Relaxed crystal structures

Ti10O13 (C2/m), relaxed in PBEsol:
{"group": "C2/m", "cell": {"a": 9.166, "b": 4.102, "c": 11.976, "beta": 94.25}, "sites": [["Ti", "4i", 0.051, 0, 0.3768], ["Ti", "4i", 0.1171, 0, 0.1534], ["Ti", "4i", 0.1932, 0, 0.9277], ["Ti", "4i", 0.3322, 0, 0.46], ["Ti", "4i", 0.4325, 0, 0.2309], ["O", "2a", 0, 0, 0], ["O", "4i", 0.0797, 0, 0.7718], ["O", "4i", 0.1436, 0, 0.5422], ["O", "4i", 0.2372, 0, 0.3032], ["O", "4i", 0.3164, 0, 0.0775], ["O", "4i", 0.3804, 0, 0.8468], ["O", "4i", 0.4617, 0, 0.6116]]}
